Relaxed surfaces of FePd5 (Cmmm)

Miller indices refer to the conventional cell with roughly a = 3.9 Å, b = 11.6 Å, c = 3.9 Å. A slab's termination, or an adsorbate's site, needn't be the most stable one. Unless it was free, the lattice is the bulk crystal's, which may come from another functional.

A (010) slab with O added as an adsorbate (Fe8OPd40, net moment 42 μB), relaxed in r2SCAN with the first 24 atoms held:
49
Lattice="0 7.8419 0 -7.7513 -3.921 0 0 0 23.8007" pbc="T T F"
Pd -3.876 -1.96 5.928
Pd -5.813 0 5.938
Pd -1.938 0 5.938
Pd -3.876 1.96 5.928
Pd 0 1.96 5.928
Pd -5.813 3.921 5.938
Pd -1.938 3.921 5.938
Pd 0 5.881 5.928
Fe -3.876 0 7.734
Fe 0 0 7.734
Fe -3.876 3.921 7.734
Fe 0 3.921 7.734
Pd -5.813 -1.96 7.776
Pd -5.813 1.96 7.776
Pd -1.938 1.96 7.776
Pd -1.938 5.881 7.776
Pd -5.813 0 9.633
Pd -1.938 0 9.633
Pd -5.813 3.921 9.633
Pd -1.938 3.921 9.633
Pd -3.876 -1.96 9.662
Pd -3.876 1.96 9.662
Pd 0 1.96 9.662
Pd 0 5.881 9.662
Pd -5.811 -1.96 11.63
Pd -5.812 1.96 11.648
Pd -1.939 1.96 11.648
Pd -1.941 5.881 11.63
Pd -3.876 0.01 11.669
Pd 0 0 11.671
Pd -3.876 3.911 11.669
Pd 0 3.921 11.671
Pd -7.712 -1.96 13.531
Pd -3.876 -1.96 13.482
Pd -0.039 5.881 13.531
Fe -5.832 0.026 13.557
Fe -1.92 0.026 13.557
Pd -3.876 1.96 13.552
Fe -5.832 3.895 13.557
Fe -1.92 3.895 13.557
Pd -5.807 -1.96 15.398
Pd -3.876 -0.002 15.386
Pd 0 0 15.355
Pd -5.821 1.96 15.362
Pd -1.93 1.96 15.362
Pd -3.876 3.923 15.386
Pd 0 3.921 15.355
Pd -1.944 5.881 15.398
O -3.876 -1.96 16.32

A (010) slab with CO added as an adsorbate (CFe8OPd40, net moment 41 μB), relaxed in r2SCAN with the first 24 atoms held:
50
Lattice="0 7.8419 0 -7.7513 -3.921 0 0 0 23.8007" pbc="T T F"
Pd -3.876 -1.96 5.928
Pd -5.813 0 5.938
Pd -1.938 0 5.938
Pd -3.876 1.96 5.928
Pd 0 1.96 5.928
Pd -5.813 3.921 5.938
Pd -1.938 3.921 5.938
Pd 0 5.881 5.928
Fe -3.876 0 7.734
Fe 0 0 7.734
Fe -3.876 3.921 7.734
Fe 0 3.921 7.734
Pd -5.813 -1.96 7.776
Pd -5.813 1.96 7.776
Pd -1.938 1.96 7.776
Pd -1.938 5.881 7.776
Pd -5.813 0 9.633
Pd -1.938 0 9.633
Pd -5.813 3.921 9.633
Pd -1.938 3.921 9.633
Pd -3.876 -1.96 9.662
Pd -3.876 1.96 9.662
Pd 0 1.96 9.662
Pd 0 5.881 9.662
Pd -5.81 -1.961 11.636
Pd -5.813 1.96 11.643
Pd -1.939 1.96 11.643
Pd -1.942 5.881 11.635
Pd -3.876 0.002 11.668
Pd 0 -0.001 11.672
Pd -3.876 3.917 11.669
Pd 0 3.921 11.672
Pd -7.72 -1.961 13.534
Pd -3.876 -1.961 13.509
Fe -5.83 0.025 13.542
Fe -1.923 0.024 13.542
Pd -3.876 1.96 13.54
Fe -5.83 3.895 13.541
Fe -1.922 3.895 13.542
Pd -0.034 5.88 13.534
Pd -5.787 -1.963 15.428
Pd -3.876 -0.009 15.412
Pd -0.002 -0.001 15.358
Pd -5.821 1.96 15.361
Pd -1.932 1.96 15.362
Pd -3.876 3.927 15.412
Pd 0 3.92 15.359
Pd -1.967 5.88 15.43
C -3.878 5.875 16.469
O -3.878 -1.96 17.655
